Relaxed crystal structures

Cs2LiCrCl6 (P-3m1), relaxed in r2SCAN+rVV10:
{"group": "P-3m1", "cell": {"a": 7.109, "c": 5.971}, "sites": [["Cs", "2d", "1/3", "2/3", 0.2425], ["Li", "1a", 0, 0, 0], ["Cr", "1b", 0, 0, 0.5], ["Cl", "6i", 0.1555, 0.8445, 0.731]]}

CsLiV2Cl6 (P-6m2), relaxed in r2SCAN+rVV10:
{"group": "P-6m2", "cell": {"a": 7.295, "c": 5.969}, "sites": [["Cs", "1e", "2/3", "1/3", 0], ["Li", "1c", "1/3", "2/3", 0], ["V", "2g", 0, 0, 0.2637], ["Cl", "3j", 0.154, 0.846, 0], ["Cl", "3k", 0.8426, 0.1574, 0.5]]}

LiMnAs (P4/nmm), relaxed in r2SCAN+rVV10:
{"group": "P4/nmm", "origin": 2, "cell": {"a": 4.198, "c": 6.098}, "sites": [["Li", "2b", 0.75, 0.25, 0.5], ["Mn", "2a", 0.75, 0.25, 0], ["As", "2c", 0.25, 0.25, 0.2391]]}

CsLiMn2As2 (P4/nmm), relaxed in r2SCAN+rVV10:
{"group": "P4/nmm", "origin": 2, "cell": {"a": 4.281, "c": 15.06}, "sites": [["Cs", "2c", 0.25, 0.25, 0.4119], ["Li", "2a", 0.75, 0.25, 0], ["Mn", "4f", 0.75, 0.25, 0.2001], ["As", "2c", 0.25, 0.25, 0.1051], ["As", "2c", 0.25, 0.25, 0.7047]]}

CsLiCr2As2 (P4/nmm), relaxed in r2SCAN+rVV10:
{"group": "P4/nmm", "origin": 2, "cell": {"a": 4.311, "c": 14.699}, "sites": [["Cs", "2c", 0.25, 0.25, 0.4085], ["Li", "2a", 0.75, 0.25, 0], ["Cr", "4f", 0.75, 0.25, 0.1972], ["As", "2c", 0.25, 0.25, 0.1074], ["As", "2c", 0.25, 0.25, 0.7117]]}

CsLiMn2As2 (P4/nmm), relaxed in r2SCAN+rVV10:
{"group": "P4/nmm", "origin": 2, "cell": {"a": 4.191, "c": 15.551}, "sites": [["Cs", "2c", 0.25, 0.25, 0.4116], ["Li", "2c", 0.25, 0.25, 0.9409], ["Mn", "4f", 0.75, 0.25, 0.2023], ["As", "2c", 0.25, 0.25, 0.1077], ["As", "2c", 0.25, 0.25, 0.704]]}

CsLiMn2As2 (P4mm), relaxed in r2SCAN+rVV10:
{"group": "P4mm", "cell": {"a": 4.129, "c": 8.792}, "sites": [["Cs", "1b", 0.5, 0.5, 0.399], ["Li", "1a", 0, 0, 0.7834], ["Mn", "2c", 0.5, 0, 0.0029], ["As", "1a", 0, 0, 0.1666], ["As", "1b", 0.5, 0.5, 0.8239]]}

CsLiMn2Sb2 (P4mm), relaxed in r2SCAN+rVV10:
{"group": "P4mm", "cell": {"a": 4.389, "c": 9.32}, "sites": [["Cs", "1b", 0.5, 0.5, 0.397], ["Li", "1a", 0, 0, 0.7933], ["Mn", "2c", 0.5, 0, -0.0009], ["Sb", "1a", 0, 0, 0.1707], ["Sb", "1b", 0.5, 0.5, 0.813]]}

CsLiMn2As2 (P4mm), relaxed in HSE06:
{"group": "P4mm", "cell": {"a": 4.249, "c": 8.856}, "sites": [["Cs", "1b", 0.5, 0.5, 0.397], ["Li", "1a", 0, 0, 0.7901], ["Mn", "2c", 0.5, 0, 0.0068], ["As", "1a", 0, 0, 0.1698], ["As", "1b", 0.5, 0.5, 0.8256]]}
